Relaxed structures: R-3m TlSbTe2(10-14) on F-43m GaP(110)

3 cells of TlSbTe2(10-14) on 6 of GaP(110), with [20-2-1] along [1-1-1]; the film is strained by +1.2% and −0.3% in the plane and +0.2% along its normal. The learned potential PET-MAD placed the film on the substrate, for up to three pairs of terminations. DFT then relaxed up to 6 Å on each side of the interface, with the rest of the substrate held and the rest of the film rigid, and the same atoms of each slab alone.

The interface (60 Ga, 60 P, 21 Sb, 42 Te and 21 Tl atoms), relaxed in r2SCAN+rVV10:
204
Lattice="7.6854 5.4344 0 -7.6854 10.8689 0 0 0 53.76" pbc="T T F"
P -0.006 1.202 7.103
P -3.849 6.637 7.103
P -0.006 6.637 7.103
P 3.837 6.637 7.103
P -3.849 12.071 7.103
P -0.006 12.071 7.103
Ga 1.916 2.338 7.703
Ga -1.927 7.773 7.703
Ga 1.915 7.773 7.703
Ga 5.758 7.773 7.703
Ga -1.927 13.207 7.703
Ga 1.916 13.207 7.703
Ga -0.001 0.001 9.153
P -1.923 4.078 9.239
P 1.919 4.078 9.239
P 5.762 4.078 9.239
Ga -3.843 5.435 9.153
Ga 0 5.435 9.153
Ga 3.842 5.435 9.153
P -5.766 9.512 9.239
P -1.923 9.512 9.239
P 1.919 9.512 9.239
Ga -3.843 10.87 9.153
Ga 0 10.87 9.153
P -0.001 1.336 11.13
P -3.843 6.77 11.13
P -0.001 6.77 11.13
P 3.842 6.77 11.13
P -3.843 12.204 11.13
P -0.001 12.204 11.13
Ga 1.922 2.704 11.167
Ga -1.92 8.138 11.167
Ga 1.922 8.138 11.167
Ga 5.765 8.138 11.167
Ga -1.92 13.572 11.167
Ga 1.922 13.572 11.167
Ga 0 0 13.066
P -1.921 4.076 13.066
P 1.921 4.076 13.066
P 5.764 4.076 13.066
Ga -3.843 5.434 13.066
Ga 0 5.434 13.066
Ga 3.843 5.434 13.066
P -5.764 9.51 13.066
P -1.921 9.51 13.066
P 1.921 9.51 13.066
Ga -3.843 10.869 13.066
Ga 0 10.869 13.066
P 0 1.359 14.987
Ga -1.921 2.717 14.987
Ga 1.921 2.717 14.987
P -3.843 6.793 14.987
P 0 6.793 14.987
P 3.843 6.793 14.987
Ga -5.764 8.152 14.987
Ga -1.921 8.152 14.987
Ga 1.921 8.152 14.987
P -3.843 12.227 14.987
P 0 12.227 14.987
Ga -1.921 13.586 14.987
Ga 0 0 16.909
P -1.921 4.076 16.909
P 1.921 4.076 16.909
P 5.764 4.076 16.909
Ga -3.843 5.434 16.909
Ga 0 5.434 16.909
Ga 3.843 5.434 16.909
P -5.764 9.51 16.909
P -1.921 9.51 16.909
P 1.921 9.51 16.909
Ga -3.843 10.869 16.909
Ga 0 10.869 16.909
P 0 1.359 18.83
Ga -1.921 2.717 18.83
Ga 1.921 2.717 18.83
P -3.843 6.793 18.83
P 0 6.793 18.83
P 3.843 6.793 18.83
Ga -5.764 8.152 18.83
Ga -1.921 8.152 18.83
Ga 1.921 8.152 18.83
P -3.843 12.227 18.83
P 0 12.227 18.83
Ga -1.921 13.586 18.83
P -1.917 4.066 20.749
Ga 0.011 5.413 20.726
Ga 3.863 5.423 20.737
P -1.936 9.52 20.741
P 1.908 9.513 20.735
Ga 3.834 10.841 20.722
Ga 0.001 0.001 20.756
P 1.934 4.072 20.763
P -5.77 9.509 20.752
Ga -3.854 10.881 20.756
Ga -0.016 10.883 20.773
P -1.909 14.933 20.77
P -3.874 6.77 22.61
P 0.008 6.833 22.586
Ga -1.96 8.087 22.599
P 0.013 1.36 22.703
Ga -1.898 2.701 22.668
Ga 1.925 2.701 22.684
P 3.841 6.822 22.664
Ga 1.915 8.2 22.681
P -0.016 12.211 22.723
P -3.821 12.263 22.67
Ga 1.905 13.567 22.666
Ga -1.891 13.638 22.761
Ga 3.959 5.167 24.278
P -1.931 4.2 24.488
Ga 0.034 5.531 24.486
P -1.961 9.428 24.485
Ga -3.899 10.811 24.491
Ga 3.712 10.845 24.496
Ga 0.09 16.131 24.476
P 1.898 4.095 24.622
P -5.727 9.338 24.634
Ga 0.014 10.724 24.575
P 1.93 9.382 24.668
P -1.844 14.848 24.808
Te -1.839 2.992 26.633
Te -3.952 6.472 26.907
Te 0.052 6.639 26.902
Sb -2.028 8.583 26.934
Te 0.893 0.832 27.028
Sb -3.848 11.338 27.078
Te -0.469 11.492 27.085
Sb 1.311 3.61 27.212
Tl 3.488 6.458 27.239
Tl 1.394 13.939 27.432
Tl 1.886 9.296 27.598
Te 4.184 3.187 27.663
Tl -2.696 4.395 29.744
Te 0.583 3.903 30.42
Tl -0.213 0.628 30.484
Te 4.079 6.404 30.485
Te -1.962 7.59 30.484
Sb 3.668 3.216 30.63
Tl -5.268 7.845 30.58
Te -4.541 11.13 30.628
Sb 1.016 6.918 30.739
Te -1.02 13.652 30.74
Te 1.544 10.032 30.814
Sb -1.502 10.58 30.752
Te 3.628 3.368 33.631
Te 1.066 6.991 33.631
Te -1.496 10.614 33.631
Tl 0.258 3.714 33.758
Sb 4.104 6.43 33.757
Tl -2.304 7.337 33.758
Sb 1.542 10.053 33.757
Tl -4.866 10.959 33.758
Sb -1.02 13.676 33.757
Te 7.146 5.864 33.878
Te 4.584 9.487 33.878
Te 2.022 13.11 33.878
Te 4.105 6.423 36.848
Te 1.543 10.045 36.848
Te -1.019 13.668 36.848
Tl 3.296 3.145 36.975
Sb 7.142 5.861 36.974
Tl 0.735 6.768 36.975
Sb 4.58 9.484 36.974
Tl -1.827 10.391 36.975
Sb 2.019 13.107 36.974
Te -0.063 3.484 37.095
Te -2.624 7.107 37.095
Te -5.186 10.73 37.095
Te 7.144 5.854 40.065
Te 4.582 9.477 40.065
Te 2.02 13.1 40.065
Sb -0.066 3.481 40.191
Tl 3.773 6.199 40.192
Sb -2.628 7.104 40.191
Tl 1.211 9.822 40.192
Sb -5.19 10.727 40.191
Tl -1.35 13.445 40.192
Te 2.976 2.916 40.312
Te 0.414 6.539 40.312
Te -2.147 10.162 40.312
Te -0.236 3.348 43.342
Te -2.798 6.971 43.342
Te -5.36 10.594 43.342
Tl 6.664 5.512 43.417
Tl 4.102 9.135 43.417
Tl 1.54 12.758 43.417
Sb 2.741 2.748 43.542
Sb 0.179 6.371 43.542
Sb -2.383 9.994 43.542
Te 3.296 5.847 43.573
Te 0.735 9.47 43.573
Te -1.827 13.093 43.573
Sb 3.414 5.951 46.423
Sb 0.853 9.573 46.423
Sb -1.709 13.196 46.423
Te 2.789 2.769 46.453
Te 0.227 6.392 46.453
Te -2.335 10.015 46.453
Tl -0.502 3.168 46.688
Te 6.327 5.276 46.696
Tl -3.064 6.791 46.688
Te 3.765 8.899 46.696
Tl -5.626 10.414 46.688
Te 1.203 12.522 46.696

The strained slab of R-3m TlSbTe2(10-14) alone (21 Sb, 42 Te and 21 Tl atoms), relaxed in r2SCAN+rVV10:
84
Lattice="7.6854 5.4344 0 -7.6854 10.8689 0 0 0 33.6" pbc="T T F"
Te 0.216 0.939 7.099
Te -2.346 4.562 7.098
Tl 4.508 6.697 7.135
Te -4.907 8.185 7.098
Tl 1.946 10.32 7.135
Tl -0.615 13.942 7.135
Te 3.733 3.422 7.315
Te 1.172 7.045 7.315
Te -1.39 10.667 7.315
Sb 0.58 3.942 7.379
Sb -1.983 7.564 7.379
Sb -4.544 11.188 7.38
Sb 3.8 3.473 10.236
Te 0.707 4.003 10.227
Sb 1.238 7.096 10.236
Te -1.854 7.625 10.228
Sb -1.324 10.719 10.236
Te -4.416 11.248 10.228
Tl -0.105 0.708 10.32
Tl -2.667 4.332 10.32
Tl -5.229 7.955 10.32
Te 4.226 6.489 10.447
Te 1.664 10.112 10.447
Te -0.897 13.734 10.447
Te 3.593 3.324 13.456
Te 1.031 6.947 13.456
Te -1.531 10.57 13.456
Tl 0.223 3.669 13.583
Sb 4.069 6.385 13.582
Tl -2.339 7.292 13.583
Sb 1.507 10.008 13.582
Tl -4.901 10.915 13.583
Sb -1.055 13.631 13.582
Te 7.111 5.82 13.703
Te 4.549 9.443 13.703
Te 1.987 13.066 13.703
Te 4.07 6.378 16.673
Te 1.508 10.001 16.673
Te -1.054 13.624 16.673
Tl 3.261 3.101 16.8
Sb 7.107 5.817 16.799
Tl 0.699 6.724 16.8
Sb 4.545 9.44 16.799
Tl -1.862 10.347 16.8
Sb 1.984 13.063 16.799
Te -0.098 3.44 16.92
Te -2.659 7.063 16.92
Te -5.221 10.686 16.92
Te 7.109 5.809 19.89
Te 4.547 9.432 19.89
Te 1.985 13.055 19.89
Sb -0.101 3.437 20.016
Tl 3.738 6.155 20.017
Sb -2.663 7.06 20.016
Tl 1.176 9.778 20.017
Sb -5.225 10.683 20.016
Tl -1.386 13.401 20.017
Te 2.941 2.871 20.137
Te 0.379 6.494 20.137
Te -2.183 10.117 20.137
Te -0.271 3.304 23.168
Tl 6.629 5.467 23.242
Te -2.833 6.927 23.168
Tl 4.067 9.09 23.242
Te -5.395 10.55 23.168
Tl 1.505 12.713 23.242
Sb 2.705 2.704 23.368
Te 3.261 5.802 23.398
Sb 0.144 6.327 23.368
Te 0.7 9.425 23.398
Sb -2.418 9.95 23.368
Te -1.862 13.048 23.398
Sb 3.379 5.906 26.248
Sb 0.817 9.529 26.248
Sb -1.744 13.152 26.248
Te 2.754 2.725 26.278
Te 0.192 6.348 26.278
Te -2.37 9.971 26.278
Tl -0.537 3.123 26.513
Te 6.291 5.231 26.521
Tl -3.099 6.746 26.513
Te 3.73 8.854 26.521
Tl -5.661 10.369 26.513
Te 1.168 12.477 26.521
